Orthorhombic Rb3Li3Zn2CdS6 from first principles

Rb3Li3Zn2CdS6 was modelled from RbLiCdS2 (I-4m2; itself a constructed crystal) by replacing 66.7% of the Cd by Zn in an ordered pattern.

Method
Structure relaxed by HSE06 in the program VASP. Also run on that structure: G0W0@HSE06 (VASP). Relaxed separately: r2SCAN (VASP).

Computing times, on virtual CPUs of a shared AMD EPYC server
Method | k-points | One run
HSE06 (VASP) | 2×2×2 | 6 min on 8 CPUs
r2SCAN (VASP) | 5×5×5 | 5.6 min on 16 CPUs
G0W0@HSE06 (VASP) | 2×2×2 | 64 min on 16 CPUs
evGW0@r2SCAN (VASP) | 2×2×2 | 37 min on 16 CPUs
One run is the wall time to compute the 15-atom cell from scratch, at fixed geometry with those k-points, plus any analysis of its bands, orbitals and charges, which differs between methods. Semilocal runs correct the energies, forces and stresses of HSE06 (VASP) for a coarse k-mesh, and a single run's time leaves them out.

The G0W0@HSE06 gap is rough, as its basis and k-mesh aren't fully converged. The formation energy's elemental references include the S8 molecule. The HSE06 k-mesh is coarse, which can put its gap about 0.1 eV off.

Structure
The crystal is orthorhombic (F222). Its primitive cell in fractional coordinates:
a, b, c = 5.755, 7.466, 9.113 Å; α, β, γ = 96.99°, 71.59°, 112.67°
Li 0.0848 0.5 0.8304
Li 0.4167 0.5 0.1667
Li 0.7485 0.5 0.5029
S 0.3691 0.6994 0.99
S 0.6636 0.6994 0.3433
S 0.0121 0.6908 0.6667
S 0.3213 0.3092 0.6667
S 0.6408 0.3006 0.99
S 0.9931 0.3006 0.3433
Rb 0.002 0 0.9961
Rb 0.3314 0 0.3373
Rb 0.6667 0 0.6667
Zn 0.5858 0.5 0.8284
Zn 0.2475 0.5 0.505
Cd 0.9167 0.5 0.1667

Properties
Method | Band gap (eV) | Formation energy (eV/atom) | Volume per atom (Å³) | Harmonic-mean electron mass (m_e)
HSE06 | 3.43 | −1.210 | 22.85 | n/a
G0W0@HSE06 | 4.22 | n/a | n/a | n/a
r2SCAN | 2.89 | −1.311 | 22.52 | 0.278

The self-consistent evGW0@r2SCAN in the program VASP gives a band gap of 4.21 eV.

Stability
At 0 K, the machine-learned potential PET-MAD-S 1.6 finds no imaginary vibration in a supercell of 60 atoms.